Relaxed structures from a DFT study of these cases:
- HfCl4 adsorbed on a full inhibitor layer of (dimethylamino)trimethylsilane (bound by SiMe3(NMe2) → SiC5H14N* + ½ H2; 2.0 per nm²), less one molecule per cell, on bare Mo(110)
- the reaction [C5H14NSi]* + HfCl4 → Cl* + [C5H14NSi]HfCl3* at a full inhibitor layer of (dimethylamino)trimethylsilane (bound by SiMe3(NMe2) → SiC5H14N* + ½ H2; 2.0 per nm²) on bare Mo(110)
- the reaction HfCl4 → HfCl3* + Cl* at a full inhibitor layer of (dimethylamino)trimethylsilane (bound by SiMe3(NMe2) → SiC5H14N* + ½ H2; 2.0 per nm²), less one molecule per cell, on bare Mo(110)
- the reaction HfCl4 → HfCl4* (between the inhibitors) at a full inhibitor layer of (dimethylamino)trimethylsilane (bound by SiMe3(NMe2) → SiC5H14N* + ½ H2; 2.0 per nm²) on bare Mo(110)
- the reaction HfCl4 → HfCl3* + Cl* at a full inhibitor layer of (dimethylamino)trimethylsilane (bound by SiMe3(NMe2) → SiC5H14N* + ½ H2; 2.0 per nm²) on bare Mo(110)
- HfCl4 adsorbed on a full inhibitor layer of (dimethylamino)trimethylsilane (bound by SiMe3(NMe2) → SiC5H14N* + ½ H2; 2.0 per nm²) on bare Mo(110)

They can include metastable forms and reference structures, such as a clean host or a free molecule. Learned potentials proposed many of the starting structures, and made any amorphous part.

A slab (C10H28Mo88N2Si2), relaxed in r2SCAN+rVV10 with the first 44 atoms held:
130
Lattice="12.9631 0 0 -6.1003 11.8623 0 0 0 25" pbc="T T F"
Mo 6.482 0 6
Mo 9.15 0.539 6
Mo 11.819 1.078 6
Mo 1.525 1.618 6
Mo 4.194 2.157 6
Mo 6.863 2.696 6
Mo 9.532 3.235 6
Mo -0.762 3.774 6
Mo 1.906 4.314 6
Mo 4.575 4.853 6
Mo 7.244 5.392 6
Mo -3.05 5.931 6
Mo -0.381 6.47 6
Mo 2.288 7.01 6
Mo 4.957 7.549 6
Mo 7.625 8.088 6
Mo -2.669 8.627 6
Mo 0 9.166 6
Mo 2.669 9.706 6
Mo 5.338 10.245 6
Mo -4.957 10.784 6
Mo -2.288 11.323 6
Mo 0 0 8.223
Mo 2.669 0.539 8.223
Mo 5.338 1.078 8.223
Mo 8.007 1.618 8.223
Mo 10.676 2.157 8.223
Mo 0.381 2.696 8.223
Mo 3.05 3.235 8.223
Mo 5.719 3.774 8.223
Mo 8.388 4.314 8.223
Mo -1.906 4.853 8.223
Mo 0.763 5.392 8.223
Mo 3.431 5.931 8.223
Mo 6.1 6.47 8.223
Mo 8.769 7.01 8.223
Mo -1.525 7.549 8.223
Mo 1.144 8.088 8.223
Mo 3.813 8.627 8.223
Mo 6.482 9.166 8.223
Mo -3.813 9.706 8.223
Mo -1.144 10.245 8.223
Mo 1.525 10.784 8.223
Mo 4.194 11.323 8.223
Mo -0.759 3.757 10.433
Mo 4.96 7.548 10.449
Mo 7.604 8.1 10.431
Mo 6.479 0.005 10.456
Mo 9.144 0.536 10.457
Mo 11.819 1.083 10.46
Mo 1.531 1.623 10.468
Mo 4.192 2.138 10.46
Mo 6.874 2.71 10.466
Mo 9.537 3.232 10.466
Mo 1.9 4.312 10.469
Mo 4.575 4.848 10.454
Mo 7.249 5.398 10.468
Mo 9.894 5.922 10.47
Mo -0.384 6.468 10.479
Mo 2.29 7.017 10.457
Mo -2.677 8.616 10.475
Mo -0.005 9.167 10.462
Mo 2.667 9.708 10.461
Mo 5.334 10.243 10.456
Mo -4.942 10.798 10.469
Mo -2.285 11.32 10.453
Mo -0.006 0.017 12.584
Mo 5.334 1.081 12.595
Mo 8.013 1.605 12.574
Mo 10.676 2.169 12.589
Mo 0.396 2.672 12.649
Mo 3.027 3.299 12.601
Mo 5.694 3.783 12.587
Mo -1.944 4.84 12.574
Mo 0.784 5.417 12.586
Mo 3.462 5.988 12.59
Mo 6.116 6.481 12.588
Mo 8.807 6.965 12.621
Mo -1.51 7.585 12.65
Mo 1.151 8.082 12.613
Mo 3.811 8.635 12.607
Mo 6.498 9.151 12.569
Mo -3.812 9.699 12.586
Mo -1.128 10.22 12.574
Mo 1.525 10.772 12.604
Mo 4.189 11.321 12.586
Mo 2.666 0.524 12.705
Mo 8.317 4.253 12.77
C -2.664 6.392 14.33
C 1.523 3.283 14.515
H -2.038 5.441 14.513
H 2.626 3.559 14.616
H -1.999 7.16 14.807
H 1.06 4.159 15.003
H 12.498 0.214 15.143
H 4.838 0.398 15.079
N 2.731 0.627 15.101
N 8.368 4.328 15.172
H 4.278 2.079 15.26
H 6.311 4.851 15.338
H 6.806 7.181 15.307
H -4.563 10.746 15.335
H 8.855 2.276 15.352
H 10.25 3.358 15.377
H -2.811 10.468 15.351
H 6.667 3.12 15.46
C 4.079 1.046 15.55
Si 9.012 5.969 15.63
Si 1.464 1.811 15.664
C 9.219 3.241 15.719
C 7.014 4.119 15.739
C -3.608 11.145 15.68
C -0.154 0.913 15.928
H 12.006 1.652 16.008
C 7.634 7.167 16.018
H 8.052 8.178 16.022
H 4.185 0.945 16.638
H 9.194 3.236 16.816
H 7.03 4.191 16.837
H -3.601 11.181 16.78
H -0.116 0.356 16.87
H 7.241 6.958 17.019
H -2.117 5.185 17.166
C 9.944 5.794 17.253
C 1.96 2.393 17.384
H 2.853 3.022 17.376
H -2.71 6.792 17.578
H 1.143 2.995 17.793
H 9.323 5.374 18.049
H 2.129 1.565 18.078

A slab (C10Cl4H28HfMo88N2Si2), relaxed in r2SCAN+rVV10 with the first 44 atoms held:
135
Lattice="12.9631 0 0 -6.1003 11.8623 0 0 0 25" pbc="T T F"
Mo 6.482 0 6
Mo 9.15 0.539 6
Mo 11.819 1.078 6
Mo 1.525 1.618 6
Mo 4.194 2.157 6
Mo 6.863 2.696 6
Mo 9.532 3.235 6
Mo -0.762 3.774 6
Mo 1.906 4.314 6
Mo 4.575 4.853 6
Mo 7.244 5.392 6
Mo -3.05 5.931 6
Mo -0.381 6.47 6
Mo 2.288 7.01 6
Mo 4.957 7.549 6
Mo 7.625 8.088 6
Mo -2.669 8.627 6
Mo 0 9.166 6
Mo 2.669 9.706 6
Mo 5.338 10.245 6
Mo -4.957 10.784 6
Mo -2.288 11.323 6
Mo 0 0 8.223
Mo 2.669 0.539 8.223
Mo 5.338 1.078 8.223
Mo 8.007 1.618 8.223
Mo 10.676 2.157 8.223
Mo 0.381 2.696 8.223
Mo 3.05 3.235 8.223
Mo 5.719 3.774 8.223
Mo 8.388 4.314 8.223
Mo -1.906 4.853 8.223
Mo 0.763 5.392 8.223
Mo 3.431 5.931 8.223
Mo 6.1 6.47 8.223
Mo 8.769 7.01 8.223
Mo -1.525 7.549 8.223
Mo 1.144 8.088 8.223
Mo 3.813 8.627 8.223
Mo 6.482 9.166 8.223
Mo -3.813 9.706 8.223
Mo -1.144 10.245 8.223
Mo 1.525 10.784 8.223
Mo 4.194 11.323 8.223
Mo 9.146 0.543 10.448
Mo -0.757 3.773 10.425
Mo 4.586 4.839 10.424
Mo 2.273 7.008 10.436
Mo 7.613 8.098 10.421
Mo 6.486 0.013 10.452
Mo 11.81 1.079 10.465
Mo 1.526 1.615 10.456
Mo 4.171 2.132 10.493
Mo 6.88 2.707 10.467
Mo 9.538 3.234 10.461
Mo 1.902 4.306 10.472
Mo 7.247 5.402 10.469
Mo 9.892 5.915 10.468
Mo -0.377 6.472 10.471
Mo 4.968 7.556 10.457
Mo -2.682 8.608 10.455
Mo -0.009 9.17 10.46
Mo 2.674 9.718 10.473
Mo 5.337 10.252 10.462
Mo -4.939 10.795 10.488
Mo -2.283 11.316 10.473
Mo -1.173 10.239 12.511
Mo 5.383 1.096 12.613
Mo 8.039 1.606 12.571
Mo 10.696 2.131 12.597
Mo 0.366 2.663 12.581
Mo 3.079 3.275 12.62
Mo 5.706 3.792 12.575
Mo -1.939 4.843 12.56
Mo 3.447 5.928 12.586
Mo 6.121 6.457 12.582
Mo 8.8 6.96 12.611
Mo -1.552 7.576 12.611
Mo 1.109 8.126 12.648
Mo 3.797 8.534 12.618
Mo 6.506 9.177 12.619
Mo -3.851 9.683 12.585
Mo 1.547 10.8 12.604
Mo 4.231 11.303 12.646
Mo -6.074 11.853 12.596
Mo 0.776 5.438 12.695
Mo 2.679 0.548 12.846
Mo 8.338 4.24 12.775
C -2.677 6.385 14.317
C 1.872 2.346 14.354
H -2.085 5.418 14.507
H 0.846 2.791 14.571
Cl 4.84 9.674 14.587
H 2.555 3.203 14.659
H -1.993 7.132 14.798
H -0.771 11.774 14.906
Hf 2.491 6.863 14.973
Cl 1.209 8.977 15.121
N 3.228 0.007 15.183
H 4.682 1.548 15.226
N 8.375 4.313 15.162
H -2.213 9.863 15.193
H 6.303 4.814 15.319
H 6.756 7.127 15.267
H -3.971 10.074 15.314
H 7.013 11.346 15.337
H 8.887 2.27 15.363
H 10.27 3.367 15.409
Cl 0.613 5.359 15.361
C 4.586 0.488 15.488
H 6.685 3.088 15.451
Si 8.99 5.967 15.62
C -3.006 10.479 15.636
C 9.234 3.242 15.73
C 7.017 4.095 15.723
Si 1.977 1.142 15.762
C 7.577 7.13 15.986
H 7.962 8.153 16.011
C 0.387 0.238 16.094
H -0.444 0.95 16.109
H 4.834 0.367 16.551
Cl 4.012 6.386 16.732
H -2.934 10.4 16.73
H 9.189 3.244 16.826
H 7.022 4.178 16.82
H 7.164 6.899 16.973
H -5.683 11.598 17.066
H 3.401 2.642 17.166
H -2.13 5.233 17.162
C 9.92 5.824 17.244
C 2.532 1.999 17.326
H -2.752 6.831 17.559
H 1.721 2.642 17.68
H 9.302 5.403 18.042
H 2.767 1.294 18.127
